Relaxed structures from a DFT study of an adatom of Cl on free-standing monolayer 2H-MoSe2

They can include metastable forms and reference structures, such as a clean host or a free molecule. Learned potentials proposed many of the starting structures, and made any amorphous part.

A slab (ClMo36Se72, charge +2, net moment 1 μB), relaxed in r2SCAN+rVV10:
109
Lattice="19.822 0 0 -9.911 17.1663 0 0 0 19" pbc="T T F"
Se 3.324 1.91 6.848
Se 9.909 1.907 6.848
Se 16.5 1.907 6.848
Se -1.662 4.785 6.85
Se 1.664 4.782 6.848
Se 8.262 4.772 6.848
Se 11.562 4.767 6.848
Se 6.61 7.628 6.847
Se 9.908 7.629 6.847
Se 13.214 7.631 6.849
Se -4.958 10.489 6.849
Se 1.653 10.488 6.85
Se 4.952 10.49 6.848
Se 8.26 10.489 6.847
Se 11.563 10.485 6.848
Se -6.603 13.346 6.849
Se -0.002 13.351 6.85
Se 3.304 13.353 6.85
Se -8.251 16.193 6.849
Se -1.651 16.214 6.85
Se 8.251 16.196 6.846
Se -0.002 1.907 6.925
Se 6.615 1.906 6.851
Se 13.208 1.909 6.851
Se 4.957 4.77 6.856
Se 14.86 4.77 6.861
Se -3.307 7.633 6.85
Se -0.003 7.626 6.86
Se 3.309 7.636 6.852
Se -1.651 10.491 6.852
Se -3.303 13.349 6.851
Se 6.605 13.342 6.851
Se 9.908 13.346 6.857
Se -4.96 16.213 6.856
Se 1.653 16.21 6.85
Se 4.956 16.214 6.861
Mo 3.297 0.005 8.517
Mo 6.608 -0.001 8.511
Mo 9.914 0 8.51
Mo 13.208 0.006 8.513
Mo 16.526 0.002 8.518
Mo 1.726 2.903 8.524
Mo 4.971 2.858 8.515
Mo 8.262 2.865 8.509
Mo 11.558 2.86 8.51
Mo 14.856 2.853 8.517
Mo 18.092 2.905 8.525
Mo -3.307 5.735 8.518
Mo 0.004 5.713 8.519
Mo 3.305 5.735 8.516
Mo 6.61 5.722 8.51
Mo 9.915 5.723 8.508
Mo 13.206 5.727 8.512
Mo -4.956 8.584 8.51
Mo -1.659 8.585 8.513
Mo 1.654 8.583 8.513
Mo 4.963 8.586 8.509
Mo 8.259 8.585 8.508
Mo 11.559 8.578 8.508
Mo -3.307 11.44 8.51
Mo 0.004 11.443 8.51
Mo 3.302 11.446 8.51
Mo 6.606 11.436 8.509
Mo 9.912 11.437 8.51
Mo 13.214 11.442 8.509
Mo -8.25 14.291 8.515
Mo -4.955 14.301 8.511
Mo -1.653 14.308 8.509
Mo 1.651 14.302 8.51
Mo 4.958 14.298 8.512
Mo 8.247 14.299 8.516
Mo 9.911 17.078 8.524
Se -0.001 1.906 9.975
Se 3.342 1.908 10.185
Se 6.623 1.905 10.173
Se 9.908 1.907 10.17
Se 13.199 1.908 10.176
Se 16.483 1.904 10.189
Se -1.669 4.801 10.187
Se 1.671 4.798 10.188
Se 4.965 4.775 10.172
Se 8.264 4.772 10.169
Se 11.559 4.768 10.171
Se 14.852 4.774 10.171
Se -3.311 7.641 10.177
Se -0.002 7.633 10.171
Se 3.312 7.644 10.173
Se 6.612 7.629 10.17
Se 9.908 7.629 10.168
Se 13.211 7.634 10.171
Se -4.959 10.49 10.171
Se -1.651 10.494 10.17
Se 1.653 10.49 10.172
Se 4.953 10.49 10.17
Se 8.259 10.487 10.17
Se 11.563 10.483 10.169
Se -6.598 13.34 10.174
Se -3.302 13.348 10.169
Se 6.6 13.335 10.174
Se 9.909 13.337 10.17
Se -0.003 13.351 10.169
Se 3.302 13.352 10.172
Se -8.239 16.178 10.184
Se -4.954 16.21 10.171
Se -1.649 16.213 10.17
Se 1.65 16.209 10.171
Se 4.95 16.21 10.169
Se 8.241 16.182 10.189
Cl 0 1.904 12.154

A slab (ClMo36Se72, charge +1), relaxed in r2SCAN+rVV10:
109
Lattice="19.822 0 0 -9.911 17.1663 0 0 0 19" pbc="T T F"
Se 0.011 1.923 6.845
Se 6.609 1.909 6.84
Se 9.91 1.909 6.84
Se 16.507 1.922 6.846
Se 1.656 4.774 6.844
Se 4.958 4.769 6.839
Se 8.259 4.768 6.839
Se 11.56 4.768 6.84
Se 14.862 4.774 6.845
Se -3.304 7.629 6.843
Se 0 7.629 6.843
Se 3.304 7.629 6.842
Se 6.608 7.627 6.84
Se 9.91 7.627 6.84
Se 13.214 7.629 6.842
Se -4.956 10.49 6.844
Se -1.652 10.49 6.844
Se 1.653 10.491 6.844
Se 4.953 10.484 6.845
Se 11.566 10.484 6.845
Se 6.599 13.334 6.846
Se 9.919 13.334 6.846
Se -3.304 13.352 6.843
Se 0.001 13.352 6.844
Se -8.24 16.214 6.845
Se -4.948 16.213 6.844
Se -1.651 16.213 6.842
Se 1.645 16.213 6.845
Se 4.937 16.214 6.846
Se 3.307 1.909 6.852
Se 13.211 1.909 6.853
Se -1.652 4.765 6.853
Se 8.259 10.486 6.853
Se -6.61 13.353 6.854
Se 3.306 13.353 6.854
Se 8.259 16.212 6.918
Mo 0.073 0.042 8.52
Mo 6.611 0.003 8.501
Mo 9.907 0.003 8.501
Mo 16.446 0.042 8.521
Mo 1.656 2.876 8.509
Mo 4.962 2.864 8.501
Mo 8.259 2.862 8.498
Mo 11.556 2.864 8.502
Mo 14.863 2.876 8.51
Mo 18.17 2.854 8.512
Mo 0.005 5.724 8.504
Mo 3.309 5.723 8.5
Mo 6.608 5.721 8.498
Mo 9.91 5.721 8.498
Mo 13.21 5.723 8.501
Mo 16.513 5.724 8.505
Mo -4.956 8.583 8.501
Mo -1.652 8.582 8.501
Mo 1.652 8.583 8.501
Mo 4.957 8.578 8.501
Mo 8.259 8.575 8.502
Mo 11.562 8.578 8.501
Mo -3.305 11.444 8.501
Mo 0.001 11.445 8.501
Mo 3.305 11.439 8.505
Mo 6.596 11.433 8.51
Mo 9.922 11.433 8.51
Mo 13.214 11.439 8.505
Mo 8.259 14.221 8.521
Mo -4.951 14.308 8.505
Mo -1.652 14.306 8.501
Mo 1.648 14.308 8.505
Mo 4.962 14.309 8.513
Mo 11.557 14.309 8.513
Mo -6.593 17.162 8.509
Mo 3.289 17.162 8.51
Se 8.26 16.212 9.967
Se 0.019 1.941 10.179
Se 3.317 1.915 10.162
Se 6.612 1.91 10.159
Se 9.906 1.91 10.16
Se 13.202 1.915 10.163
Se 16.5 1.941 10.179
Se -1.652 4.774 10.162
Se 1.661 4.784 10.165
Se 4.961 4.771 10.159
Se 8.259 4.768 10.156
Se 11.558 4.771 10.16
Se 14.858 4.784 10.166
Se -3.304 7.632 10.161
Se 0 7.632 10.16
Se 3.305 7.629 10.159
Se 6.608 7.623 10.159
Se 9.911 7.623 10.16
Se 13.214 7.629 10.159
Se -4.953 10.489 10.161
Se -1.652 10.49 10.158
Se 1.649 10.488 10.161
Se 4.947 10.475 10.166
Se 8.259 10.475 10.163
Se 11.572 10.475 10.166
Se -6.602 13.348 10.162
Se 3.298 13.348 10.163
Se 6.588 13.318 10.18
Se 9.931 13.318 10.179
Se -3.301 13.35 10.161
Se -0.003 13.35 10.161
Se -8.22 16.212 10.179
Se -4.938 16.212 10.165
Se -1.652 16.213 10.159
Se 1.634 16.212 10.166
Se 4.917 16.212 10.18
Cl 8.26 16.213 12.161

A slab (ClMo36Se72, net moment 1 μB), relaxed in r2SCAN+rVV10:
109
Lattice="19.822 0 0 -9.911 17.1663 0 0 0 19" pbc="T T F"
Se 0.002 1.91 6.638
Se 3.304 1.908 6.639
Se 6.608 1.908 6.637
Se 9.911 1.908 6.637
Se 13.215 1.908 6.639
Se 16.517 1.912 6.636
Se -1.65 4.767 6.642
Se 1.653 4.77 6.639
Se 4.956 4.769 6.638
Se 8.259 4.769 6.638
Se 11.563 4.769 6.637
Se 14.867 4.771 6.638
Se -3.302 7.629 6.639
Se 0.001 7.629 6.64
Se 3.304 7.63 6.64
Se 6.608 7.63 6.638
Se 9.911 7.63 6.637
Se 13.216 7.63 6.638
Se -4.954 10.49 6.638
Se -1.65 10.49 6.64
Se 1.653 10.49 6.64
Se 4.955 10.49 6.64
Se 8.259 10.491 6.64
Se 11.566 10.489 6.637
Se 6.606 13.349 6.639
Se 9.915 13.348 6.634
Se -6.606 13.351 6.639
Se -3.302 13.35 6.638
Se 0.002 13.351 6.639
Se 3.306 13.351 6.642
Se -8.254 16.21 6.633
Se -4.952 16.211 6.636
Se -1.651 16.212 6.637
Se 1.65 16.212 6.638
Se 4.951 16.212 6.636
Se 8.259 16.213 6.646
Mo 0.018 0.005 8.296
Mo 6.608 0 8.294
Mo 9.911 0 8.295
Mo 13.211 -0.001 8.296
Mo 16.501 0.011 8.294
Mo -1.651 2.858 8.298
Mo 1.652 2.863 8.297
Mo 4.957 2.861 8.294
Mo 8.259 2.861 8.294
Mo 11.562 2.862 8.295
Mo 14.866 2.866 8.296
Mo -3.304 5.722 8.297
Mo 0.002 5.722 8.298
Mo 3.305 5.722 8.297
Mo 6.608 5.722 8.295
Mo 9.911 5.722 8.295
Mo 13.214 5.723 8.295
Mo -4.954 8.583 8.296
Mo -1.651 8.583 8.297
Mo 1.653 8.583 8.298
Mo 4.957 8.583 8.297
Mo 8.26 8.583 8.295
Mo 11.564 8.583 8.295
Mo -6.606 11.443 8.295
Mo -3.302 11.444 8.296
Mo 0.001 11.444 8.297
Mo 3.305 11.443 8.298
Mo 6.606 11.444 8.298
Mo 9.916 11.443 8.294
Mo -8.26 14.306 8.295
Mo -4.953 14.305 8.295
Mo -1.651 14.305 8.296
Mo 1.652 14.306 8.297
Mo 4.959 14.307 8.299
Mo 8.264 14.288 8.297
Mo -6.603 17.163 8.293
Se 8.269 16.208 9.893
Se 0.004 1.911 9.958
Se 3.306 1.906 9.952
Se 6.608 1.907 9.951
Se 9.91 1.908 9.952
Se 13.213 1.909 9.953
Se 16.514 1.917 9.957
Se -1.651 4.768 9.954
Se 1.654 4.77 9.955
Se 4.957 4.768 9.953
Se 8.26 4.768 9.952
Se 11.562 4.769 9.952
Se 14.865 4.772 9.954
Se -3.303 7.63 9.954
Se 0.001 7.629 9.955
Se 3.305 7.629 9.954
Se 6.609 7.629 9.954
Se 9.912 7.629 9.952
Se 13.215 7.63 9.952
Se -4.954 10.49 9.953
Se -1.651 10.49 9.954
Se 1.653 10.49 9.955
Se 4.956 10.488 9.956
Se 8.262 10.49 9.953
Se 11.566 10.489 9.953
Se 6.606 13.346 9.959
Se 9.917 13.343 9.957
Se -6.606 13.352 9.953
Se -3.303 13.351 9.953
Se 0 13.352 9.954
Se 3.305 13.352 9.955
Se -8.248 16.212 9.956
Se -4.952 16.212 9.952
Se -1.652 16.213 9.952
Se 1.648 16.213 9.954
Se 4.946 16.212 9.957
Cl 8.752 15.935 12.367

A slab (ClMo36Se72, net moment 1 μB), relaxed in r2SCAN+rVV10:
109
Lattice="19.822 0 0 -9.911 17.1663 0 0 0 19" pbc="T T F"
Se 0.007 1.914 6.635
Se 3.308 1.909 6.638
Se 6.612 1.909 6.636
Se 9.916 1.909 6.636
Se 13.22 1.909 6.638
Se 16.521 1.912 6.637
Se -1.648 4.769 6.641
Se 1.656 4.772 6.637
Se 4.96 4.77 6.636
Se 8.264 4.77 6.636
Se 11.567 4.771 6.637
Se 14.87 4.771 6.639
Se -3.3 7.631 6.639
Se 0.003 7.631 6.638
Se 3.307 7.631 6.636
Se 6.612 7.631 6.636
Se 9.916 7.631 6.637
Se 13.219 7.631 6.639
Se -4.952 10.492 6.639
Se -1.649 10.492 6.639
Se 1.655 10.492 6.637
Se 4.957 10.491 6.635
Se 8.264 10.493 6.638
Se 11.568 10.491 6.639
Se -6.605 13.353 6.641
Se -3.3 13.352 6.638
Se 0.003 13.352 6.637
Se 3.308 13.353 6.638
Se 6.608 13.35 6.633
Se 9.917 13.35 6.638
Se -8.25 16.214 6.636
Se -4.949 16.213 6.637
Se -1.648 16.213 6.637
Se 1.653 16.213 6.635
Se 4.955 16.212 6.632
Se 8.264 16.214 6.645
Mo 0.023 0.012 8.294
Mo 3.312 0 8.295
Mo 6.613 0.002 8.294
Mo 9.915 0.002 8.293
Mo 13.215 -0.001 8.292
Mo 16.505 0.006 8.295
Mo -1.648 2.86 8.298
Mo 1.657 2.867 8.295
Mo 4.961 2.864 8.294
Mo 8.264 2.863 8.293
Mo 11.567 2.863 8.293
Mo 14.872 2.865 8.296
Mo -3.301 5.724 8.297
Mo 0.005 5.724 8.296
Mo 3.309 5.724 8.294
Mo 6.612 5.724 8.293
Mo 9.916 5.724 8.294
Mo 13.218 5.724 8.295
Mo -4.952 8.585 8.297
Mo -1.648 8.584 8.296
Mo 1.655 8.585 8.294
Mo 4.96 8.584 8.293
Mo 8.263 8.584 8.294
Mo 11.567 8.584 8.296
Mo -6.604 11.445 8.297
Mo -3.3 11.446 8.296
Mo 0.004 11.445 8.295
Mo 3.307 11.445 8.294
Mo 6.607 11.444 8.292
Mo 9.918 11.445 8.297
Mo -8.258 14.308 8.298
Mo -4.951 14.307 8.296
Mo -1.648 14.306 8.295
Mo 1.655 14.307 8.294
Mo 4.961 14.308 8.294
Mo 8.259 14.289 8.296
Se 8.254 16.209 9.891
Se 0.009 1.918 9.956
Se 3.311 1.911 9.951
Se 6.613 1.91 9.951
Se 9.915 1.909 9.95
Se 13.217 1.908 9.951
Se 16.519 1.913 9.958
Se -1.648 4.77 9.953
Se 1.658 4.774 9.953
Se 4.961 4.771 9.951
Se 8.263 4.77 9.95
Se 11.566 4.769 9.952
Se 14.869 4.772 9.954
Se -3.3 7.631 9.954
Se 0.004 7.631 9.953
Se 3.308 7.632 9.951
Se 6.611 7.631 9.951
Se 9.914 7.631 9.952
Se 13.218 7.631 9.953
Se -4.951 10.492 9.954
Se -1.648 10.492 9.953
Se 1.656 10.492 9.952
Se 4.958 10.49 9.951
Se 8.261 10.491 9.951
Se 11.568 10.49 9.955
Se 6.606 13.344 9.956
Se 9.917 13.348 9.958
Se -6.603 13.353 9.954
Se -3.299 13.353 9.953
Se 0.004 13.353 9.952
Se 3.308 13.353 9.951
Se -8.244 16.214 9.957
Se -4.947 16.214 9.953
Se -1.647 16.215 9.951
Se 1.654 16.213 9.951
Se 4.949 16.214 9.956
Cl 7.789 15.933 12.368

A slab (ClMo36Se72, charge +1), relaxed in HSE06:
109
Lattice="19.6876 0 0 -9.8438 17.05 0 0 0 19" pbc="T T F"
Se 0.012 1.909 6.863
Se 3.285 1.897 6.868
Se 6.565 1.896 6.854
Se 9.843 1.896 6.855
Se 13.122 1.896 6.868
Se 16.395 1.909 6.863
Se -1.64 4.732 6.87
Se 1.645 4.743 6.859
Se 4.925 4.737 6.855
Se 8.204 4.736 6.854
Se 11.482 4.737 6.855
Se 14.762 4.743 6.859
Se -3.281 7.577 6.858
Se 0 7.577 6.858
Se 3.282 7.578 6.857
Se 6.564 7.576 6.855
Se 9.844 7.576 6.855
Se 13.125 7.578 6.857
Se -4.922 10.42 6.858
Se -1.64 10.419 6.859
Se 1.641 10.42 6.858
Se 4.918 10.413 6.859
Se 8.204 10.416 6.868
Se 11.489 10.412 6.859
Se 6.556 13.244 6.863
Se 9.851 13.243 6.863
Se -6.566 13.263 6.87
Se -3.281 13.261 6.858
Se 0.001 13.261 6.858
Se 3.285 13.263 6.87
Se -8.185 16.105 6.863
Se -4.914 16.103 6.859
Se -1.64 16.103 6.856
Se 1.633 16.103 6.859
Se 4.904 16.105 6.864
Se 8.203 16.103 6.948
Mo 0.076 0.044 8.535
Mo 6.567 0.003 8.508
Mo 9.84 0.003 8.509
Mo 16.331 0.044 8.534
Mo 4.929 2.846 8.51
Mo 8.204 2.842 8.506
Mo 11.478 2.846 8.51
Mo 18.047 2.833 8.523
Mo 1.645 2.858 8.518
Mo 14.763 2.858 8.518
Mo 0.006 5.686 8.513
Mo 3.286 5.685 8.508
Mo 6.564 5.683 8.506
Mo 9.843 5.683 8.506
Mo 13.121 5.685 8.509
Mo 16.401 5.686 8.513
Mo -4.921 8.525 8.509
Mo -1.64 8.524 8.509
Mo 1.641 8.525 8.509
Mo 4.923 8.52 8.509
Mo 8.204 8.517 8.51
Mo 11.484 8.52 8.509
Mo -3.282 11.367 8.509
Mo 0.001 11.367 8.509
Mo 3.282 11.361 8.513
Mo 6.55 11.356 8.518
Mo 9.857 11.355 8.518
Mo 13.125 11.361 8.513
Mo 8.203 14.12 8.534
Mo -4.917 14.211 8.513
Mo -1.64 14.208 8.509
Mo 1.636 14.211 8.513
Mo 4.929 14.212 8.523
Mo 11.477 14.212 8.523
Mo -6.546 17.045 8.518
Mo 3.266 17.045 8.518
Se 8.203 16.103 9.981
Se 0.022 1.934 10.183
Se 3.296 1.903 10.163
Se 6.568 1.897 10.16
Se 9.839 1.897 10.16
Se 13.111 1.903 10.163
Se 16.385 1.933 10.183
Se -1.64 4.744 10.163
Se 4.928 4.739 10.16
Se 8.204 4.736 10.157
Se 11.48 4.739 10.16
Se 1.65 4.753 10.167
Se 14.757 4.753 10.167
Se -3.281 7.581 10.162
Se 0.001 7.581 10.162
Se 3.282 7.577 10.16
Se 6.563 7.572 10.16
Se 9.844 7.572 10.161
Se 13.125 7.578 10.16
Se -4.919 10.418 10.162
Se -1.64 10.419 10.159
Se 1.638 10.417 10.162
Se 4.912 10.403 10.167
Se 8.203 10.403 10.164
Se 11.495 10.403 10.167
Se 6.54 13.223 10.183
Se 9.867 13.223 10.183
Se -6.556 13.258 10.163
Se -3.278 13.26 10.162
Se -0.003 13.259 10.162
Se 3.275 13.257 10.163
Se -8.158 16.102 10.183
Se -4.902 16.102 10.167
Se -1.64 16.103 10.16
Se 1.621 16.102 10.167
Se 4.878 16.102 10.183
Cl 8.201 16.103 12.146

A slab (ClMo36Se72, charge -1), relaxed in r2SCAN+rVV10:
109
Lattice="19.822 0 0 -9.911 17.1663 0 0 0 19" pbc="T T F"
Se 0.001 1.898 6.63
Se 3.298 1.909 6.617
Se 6.605 1.905 6.619
Se 9.912 1.905 6.619
Se 13.218 1.905 6.619
Se 16.525 1.909 6.618
Se -1.649 4.766 6.625
Se 1.649 4.766 6.626
Se 4.953 4.77 6.621
Se 8.258 4.769 6.619
Se 11.565 4.769 6.619
Se 14.87 4.77 6.621
Se -3.302 7.631 6.625
Se 0 7.629 6.627
Se 3.302 7.63 6.625
Se 6.605 7.631 6.621
Se 9.911 7.632 6.619
Se 13.218 7.631 6.621
Se -4.956 10.494 6.626
Se -1.652 10.491 6.627
Se 1.652 10.49 6.627
Se 4.956 10.494 6.627
Se 8.255 10.494 6.618
Se 11.567 10.494 6.618
Se -3.307 13.35 6.626
Se 0 13.349 6.625
Se 3.307 13.35 6.626
Se -6.615 13.356 6.63
Se 6.616 13.355 6.63
Se 9.911 13.361 6.625
Se -8.268 16.206 6.623
Se -4.957 16.206 6.618
Se -1.652 16.209 6.621
Se 1.653 16.209 6.621
Se 4.958 16.206 6.618
Se 8.268 16.207 6.624
Mo -1.649 2.859 8.282
Mo 1.651 2.859 8.282
Mo 4.953 2.861 8.274
Mo 8.259 2.86 8.274
Mo 11.565 2.86 8.274
Mo 14.87 2.86 8.274
Mo -3.301 5.722 8.28
Mo 0 5.722 8.283
Mo 3.303 5.722 8.28
Mo 6.606 5.723 8.276
Mo 9.912 5.722 8.274
Mo 13.217 5.723 8.277
Mo -4.954 8.584 8.28
Mo -1.651 8.583 8.283
Mo 1.651 8.583 8.283
Mo 4.955 8.584 8.28
Mo 8.258 8.585 8.275
Mo 11.564 8.585 8.275
Mo -6.609 11.446 8.282
Mo -3.303 11.444 8.283
Mo 0 11.443 8.283
Mo 3.303 11.444 8.283
Mo 6.609 11.446 8.282
Mo 9.911 11.448 8.265
Mo -4.958 14.304 8.282
Mo -1.652 14.303 8.28
Mo 1.653 14.303 8.28
Mo 4.958 14.304 8.282
Mo 8.268 14.31 8.294
Mo 11.554 14.31 8.294
Mo -6.612 17.164 8.265
Mo -3.305 17.164 8.274
Mo 0.001 17.164 8.277
Mo 3.306 17.164 8.275
Mo 6.613 17.163 8.265
Mo 9.911 17.156 8.292
Se 0.001 1.9 9.945
Se 3.302 1.898 9.933
Se 6.605 1.905 9.93
Se 9.912 1.907 9.931
Se 13.219 1.905 9.93
Se 16.522 1.898 9.933
Se -1.651 4.765 9.938
Se 1.652 4.765 9.938
Se 4.955 4.765 9.934
Se 8.26 4.768 9.931
Se 11.563 4.768 9.931
Se 14.868 4.766 9.934
Se -3.304 7.629 9.938
Se 0 7.629 9.94
Se 3.305 7.628 9.938
Se 6.61 7.63 9.934
Se 9.911 7.632 9.93
Se 13.213 7.631 9.934
Se -4.958 10.492 9.939
Se -1.652 10.491 9.94
Se 1.652 10.49 9.94
Se 4.958 10.492 9.939
Se 8.265 10.496 9.934
Se 11.556 10.496 9.933
Se -6.613 13.354 9.946
Se -3.306 13.353 9.939
Se 0 13.352 9.938
Se 3.307 13.353 9.939
Se 6.614 13.354 9.946
Se -4.965 16.215 9.932
Se -1.654 16.213 9.934
Se 1.655 16.213 9.934
Se 4.965 16.214 9.933
Se 9.911 13.353 9.96
Se -8.26 16.212 9.959
Se 8.261 16.211 9.958
Cl 9.906 15.261 12.383

A slab (ClMo36Se72, charge -1), relaxed in r2SCAN+rVV10:
109
Lattice="19.822 0 0 -9.911 17.1663 0 0 0 19" pbc="T T F"
Se 0 1.903 6.556
Se 3.299 1.904 6.563
Se 6.606 1.905 6.565
Se 9.911 1.905 6.567
Se 13.217 1.905 6.565
Se 16.524 1.904 6.563
Se -1.65 4.766 6.564
Se 1.65 4.766 6.564
Se 4.953 4.768 6.565
Se 8.258 4.767 6.568
Se 11.564 4.767 6.568
Se 14.87 4.767 6.565
Se -3.302 7.629 6.567
Se 0 7.629 6.567
Se 3.302 7.629 6.568
Se 6.606 7.63 6.568
Se 9.911 7.63 6.568
Se 13.217 7.63 6.567
Se -4.954 10.491 6.567
Se -1.651 10.49 6.568
Se 1.652 10.49 6.568
Se 4.955 10.491 6.568
Se 8.258 10.492 6.565
Se 11.564 10.492 6.565
Se -6.608 13.354 6.564
Se -3.303 13.351 6.566
Se 0 13.35 6.568
Se 3.304 13.351 6.567
Se 6.608 13.354 6.564
Se 9.911 13.357 6.563
Se -8.263 16.214 6.555
Se -4.958 16.211 6.564
Se -1.652 16.211 6.567
Se 1.653 16.211 6.567
Se 4.958 16.211 6.564
Se 8.263 16.214 6.555
Mo 0 -0.001 8.222
Mo -1.643 2.856 8.217
Mo 1.643 2.856 8.216
Mo 4.953 2.859 8.218
Mo 8.258 2.859 8.223
Mo 11.565 2.859 8.223
Mo 14.87 2.859 8.219
Mo -3.301 5.72 8.222
Mo 0 5.722 8.222
Mo 3.301 5.72 8.222
Mo 6.605 5.721 8.223
Mo 9.911 5.721 8.223
Mo 13.217 5.721 8.223
Mo -4.954 8.583 8.224
Mo -1.651 8.583 8.224
Mo 1.651 8.583 8.224
Mo 4.954 8.584 8.224
Mo 8.258 8.585 8.223
Mo 11.564 8.585 8.223
Mo -6.607 11.447 8.222
Mo -3.302 11.444 8.224
Mo 0 11.444 8.225
Mo 3.303 11.444 8.224
Mo 6.608 11.447 8.222
Mo 9.911 11.447 8.218
Mo -8.258 14.314 8.216
Mo -4.955 14.305 8.221
Mo -1.652 14.304 8.224
Mo 1.652 14.304 8.224
Mo 4.956 14.305 8.221
Mo 8.258 14.315 8.216
Mo -6.615 17.16 8.216
Mo -3.306 17.164 8.222
Mo 0 17.164 8.223
Mo 3.307 17.164 8.222
Mo 6.616 17.16 8.216
Se 0 1.891 9.893
Se 3.295 1.901 9.877
Se 6.602 1.905 9.878
Se 9.911 1.906 9.879
Se 13.221 1.905 9.878
Se 16.528 1.901 9.878
Se -1.647 4.76 9.879
Se 1.647 4.759 9.879
Se 4.951 4.763 9.878
Se 8.258 4.767 9.879
Se 11.565 4.767 9.879
Se 14.871 4.763 9.878
Se -3.302 7.626 9.88
Se 0 7.626 9.88
Se 3.302 7.626 9.88
Se 6.607 7.629 9.88
Se 9.911 7.631 9.879
Se 13.216 7.629 9.879
Se -4.957 10.493 9.88
Se -1.652 10.49 9.881
Se 1.652 10.49 9.881
Se 4.957 10.493 9.88
Se 8.261 10.496 9.878
Se 11.561 10.496 9.878
Se -6.612 13.359 9.879
Se -3.306 13.352 9.88
Se 0 13.351 9.881
Se 3.306 13.352 9.88
Se 6.612 13.36 9.879
Se 9.911 13.361 9.877
Se -8.273 16.22 9.892
Se -4.965 16.212 9.878
Se -1.655 16.212 9.88
Se 1.655 16.212 9.88
Se 4.966 16.212 9.879
Se 8.273 16.22 9.893
Cl 9.897 17.158 12.445

A slab (ClMo36Se72, charge -1), relaxed in HSE06:
109
Lattice="19.6876 0 0 -9.8438 17.05 0 0 0 19" pbc="T T F"
Se 0 1.885 6.624
Se 3.275 1.895 6.611
Se 6.56 1.892 6.612
Se 9.844 1.892 6.612
Se 13.128 1.892 6.612
Se 16.413 1.895 6.611
Se -1.637 4.734 6.619
Se 1.638 4.734 6.619
Se 4.919 4.737 6.614
Se 8.202 4.737 6.612
Se 11.486 4.737 6.612
Se 14.77 4.737 6.614
Se -3.279 7.579 6.618
Se 0 7.578 6.62
Se 3.279 7.579 6.618
Se 6.56 7.58 6.614
Se 9.844 7.581 6.611
Se 13.128 7.58 6.614
Se -4.921 10.423 6.619
Se -1.64 10.419 6.62
Se 1.641 10.419 6.62
Se 4.922 10.423 6.619
Se 8.199 10.424 6.61
Se 11.489 10.424 6.61
Se -6.57 13.266 6.624
Se -3.284 13.259 6.619
Se 0 13.258 6.619
Se 3.285 13.259 6.619
Se 6.571 13.266 6.624
Se 9.844 13.273 6.619
Se -8.213 16.097 6.619
Se -4.924 16.096 6.611
Se -1.641 16.099 6.614
Se 1.642 16.099 6.614
Se 4.925 16.097 6.611
Se 8.213 16.097 6.619
Mo -1.639 2.84 8.268
Mo 1.64 2.84 8.268
Mo 4.92 2.841 8.26
Mo 8.202 2.841 8.26
Mo 11.486 2.841 8.26
Mo 14.768 2.841 8.26
Mo -3.279 5.683 8.266
Mo 0 5.684 8.269
Mo 3.28 5.683 8.266
Mo 6.561 5.684 8.262
Mo 9.844 5.684 8.26
Mo 13.127 5.684 8.262
Mo -4.921 8.526 8.266
Mo -1.64 8.525 8.27
Mo 1.64 8.525 8.27
Mo 4.921 8.526 8.266
Mo 8.203 8.528 8.26
Mo 11.485 8.527 8.26
Mo -6.563 11.368 8.267
Mo -3.28 11.366 8.269
Mo 0 11.366 8.27
Mo 3.281 11.366 8.269
Mo 6.564 11.368 8.267
Mo 9.844 11.372 8.251
Mo -4.923 14.208 8.268
Mo -1.641 14.206 8.266
Mo 1.642 14.207 8.266
Mo 4.924 14.208 8.268
Mo 8.212 14.213 8.281
Mo 11.476 14.213 8.281
Mo -6.567 17.047 8.252
Mo -3.283 17.048 8.26
Mo 0 17.048 8.262
Mo 3.283 17.048 8.26
Mo 6.568 17.047 8.253
Mo 9.844 17.04 8.281
Se 0 1.889 9.924
Se 3.279 1.885 9.912
Se 6.56 1.893 9.909
Se 9.844 1.894 9.91
Se 13.128 1.893 9.909
Se 16.409 1.885 9.912
Se -1.64 4.733 9.918
Se 1.641 4.733 9.918
Se 4.922 4.733 9.912
Se 8.203 4.736 9.909
Se 11.485 4.736 9.909
Se 14.766 4.733 9.912
Se -3.282 7.577 9.917
Se 0 7.577 9.92
Se 3.283 7.577 9.917
Se 6.565 7.58 9.912
Se 9.844 7.581 9.908
Se 13.123 7.58 9.912
Se -4.924 10.421 9.917
Se -1.641 10.419 9.92
Se 1.641 10.419 9.92
Se 4.925 10.421 9.917
Se 8.21 10.426 9.912
Se 11.478 10.426 9.911
Se -6.566 13.263 9.924
Se -3.284 13.262 9.918
Se 0 13.262 9.917
Se 3.284 13.262 9.918
Se 6.567 13.263 9.924
Se 9.844 13.262 9.94
Se -8.204 16.102 9.94
Se -4.931 16.105 9.912
Se -1.643 16.103 9.913
Se 1.644 16.104 9.913
Se 4.931 16.105 9.912
Se 8.205 16.102 9.941
Cl 9.843 15.154 12.39
